Relaxed crystal structures

InAs (P63mc), relaxed in r2SCAN+rVV10:
{"group": "P6_3mc", "cell": {"a": 4.295, "c": 14.079}, "sites": [["In", "2a", 0, 0, 0], ["In", "2b", "1/3", "2/3", 0.2498], ["As", "2a", 0, 0, 0.1869], ["As", "2b", "1/3", "2/3", 0.4375]]}
